Relaxed crystal structures

PtAgBi2 (P-3m1), relaxed in r2SCAN:
{"group": "P-3m1", "cell": {"a": 4.46, "c": 5.714}, "sites": [["Pt", "1a", 0, 0, 0], ["Ag", "1b", 0, 0, 0.5], ["Bi", "2d", "1/3", "2/3", 0.2147]]}

Pd5Ag2Bi (I4/mmm), relaxed in r2SCAN:
{"group": "I4/mmm", "cell": {"a": 4.147, "c": 15.517}, "sites": [["Pd", "2a", 0, 0, 0], ["Pd", "8g", 0, 0.5, 0.1264], ["Ag", "4e", 0, 0, 0.2492], ["Bi", "2b", 0, 0, 0.5]]}

YAgBi2 (P4/nmm), relaxed in r2SCAN:
{"group": "P4/nmm", "origin": 2, "cell": {"a": 4.479, "c": 10.551}, "sites": [["Y", "2c", 0.25, 0.25, 0.2559], ["Ag", "2a", 0.75, 0.25, 0], ["Bi", "2b", 0.75, 0.25, 0.5], ["Bi", "2c", 0.25, 0.25, 0.8144]]}

Cs2Ag3Bi2 (R-3m), relaxed in r2SCAN:
{"group": "R-3m", "cell": {"a": 6.605, "c": 25.73}, "sites": [["Cs", "6c", 0, 0, 0.4034], ["Ag", "9d", 0.5, 0, 0.5], ["Bi", "6c", 0, 0, 0.2448]]}
